Relaxed crystal structures

Fe3CoB8 (Pm), relaxed in r2SCAN:
{"group": "Pm", "cell": {"a": 4.812, "b": 4.777, "c": 3.714, "beta": 90.03}, "sites": [["Co", "1a", 0.98, 0, 0.105], ["Fe", "1a", 0.4809, 0, 0.3595], ["Fe", "1b", 0.027, 0.5, 0.8531], ["Fe", "1b", 0.5264, 0.5, 0.6064], ["B", "2c", 0.3456, 0.1806, 0.8752], ["B", "2c", 0.8396, 0.1818, 0.5892], ["B", "2c", 0.6659, 0.3191, 0.0877], ["B", "2c", 0.1674, 0.3193, 0.3738]]}

Co15CuB16 (Pm), relaxed in r2SCAN:
{"group": "Pm", "cell": {"a": 5.225, "b": 6.029, "c": 7.747, "beta": 90.42}, "sites": [["Cu", "1a", 0.1733, 0, 0.0592], ["Co", "1a", 0.178, 0, 0.5616], ["Co", "1b", 0.1827, 0.5, 0.0637], ["Co", "1b", 0.1777, 0.5, 0.5619], ["Co", "1a", 0.6791, 0, 0.1871], ["Co", "1a", 0.6757, 0, 0.6871], ["Co", "1b", 0.677, 0.5, 0.1889], ["Co", "1b", 0.6795, 0.5, 0.6875], ["Co", "2c", 0.8165, 0.2507, 0.4388], ["Co", "2c", 0.8275, 0.2507, 0.9382], ["Co", "2c", 0.3205, 0.2449, 0.3098], ["Co", "2c", 0.3222, 0.2474, 0.8137], ["B", "1a", 0.0259, 0, 0.3198], ["B", "1a", 0.0276, 0, 0.8033], ["B", "1b", 0.0347, 0.5, 0.314], ["B", "1b", 0.0357, 0.5, 0.813], ["B", "1a", 0.5311, 0, 0.4379], ["B", "1a", 0.5443, 0, 0.9354], ["B", "1b", 0.5283, 0.5, 0.4384], ["B", "1b", 0.5339, 0.5, 0.9357], ["B", "2c", 0.9606, 0.255, 0.1927], ["B", "2c", 0.9676, 0.2517, 0.6868], ["B", "2c", 0.4781, 0.2526, 0.061], ["B", "2c", 0.4651, 0.2496, 0.5629]]}

CoFe5N6 (C2), relaxed in r2SCAN:
{"group": "C2", "cell": {"a": 9.827, "b": 4.392, "c": 6.253, "beta": 107.39}, "sites": [["Co", "2a", 0, 0, 0], ["Fe", "2b", 0, 0.0041, 0.5], ["Fe", "4c", 0.3338, 0.0009, 0.6684], ["Fe", "4c", 0.3327, -0.0011, 0.1663], ["N", "4c", -0.0004, 0.2522, 0.2483], ["N", "4c", 0.3343, 0.248, 0.9186], ["N", "4c", 0.3334, 0.2519, 0.4174]]}

Fe5SiN6 (C2), relaxed in r2SCAN:
{"group": "C2", "cell": {"a": 9.773, "b": 4.411, "c": 6.292, "beta": 108.62}, "sites": [["Si", "2a", 0, 0, 0], ["Fe", "2b", 0, 0.03, 0.5], ["Fe", "4c", 0.3341, -0.0011, 0.6612], ["Fe", "4c", 0.3318, -0.0034, 0.1704], ["N", "4c", -0.0011, 0.234, 0.2228], ["N", "4c", 0.3456, 0.2735, 0.9241], ["N", "4c", 0.3322, 0.2641, 0.4132]]}

FeCoB8 (P2/m), relaxed in r2SCAN:
{"group": "P2/m", "cell": {"a": 4.582, "b": 2.972, "c": 5.261, "beta": 90.3}, "sites": [["Fe", "1a", 0, 0, 0], ["Co", "1h", 0.5, 0.5, 0.5], ["B", "2m", 0.2504, 0, 0.3107], ["B", "2m", 0.8533, 0, 0.3765], ["B", "2n", 0.7515, 0.5, 0.1911], ["B", "2n", 0.3459, 0.5, 0.1206]]}

FeCoB8 (Fdd2), relaxed in r2SCAN:
{"group": "Fdd2", "cell": {"a": 9.15, "b": 10.54, "c": 5.941}, "sites": [["Fe", "8a", 0, 0, 0], ["Co", "8a", 0, 0, 0.5043], ["B", "16b", 0.1247, 0.1548, 0.0027], ["B", "16b", 0.1257, 0.155, 0.5024], ["B", "16b", 0.9258, 0.189, 0.0015], ["B", "16b", 0.9239, 0.1894, 0.5029]]}

FeCoB8 (P-4m2), relaxed in r2SCAN:
{"group": "P-4m2", "cell": {"a": 3.625, "c": 5.134}, "sites": [["Fe", "1a", 0, 0, 0], ["Co", "1c", 0.5, 0.5, 0.5], ["B", "4j", 0.251, 0, 0.631], ["B", "4k", 0.2473, 0.5, 0.8749]]}

FeCoB8 (Pmn21), relaxed in r2SCAN:
{"group": "Pmn2_1", "cell": {"a": 2.973, "b": 10.526, "c": 4.58}, "sites": [["Fe", "2a", 0, 0.8748, 0], ["Co", "2a", 0, 0.3746, 0.0072], ["B", "2a", 0, 0.0296, 0.2513], ["B", "2a", 0, 0.7197, 0.7547], ["B", "2a", 0, 0.5299, 0.2585], ["B", "2a", 0, 0.2204, 0.752], ["B", "2a", 0, 0.0634, 0.8479], ["B", "2a", 0, 0.6869, 0.1515], ["B", "2a", 0, 0.5638, 0.8592], ["B", "2a", 0, 0.185, 0.1596]]}
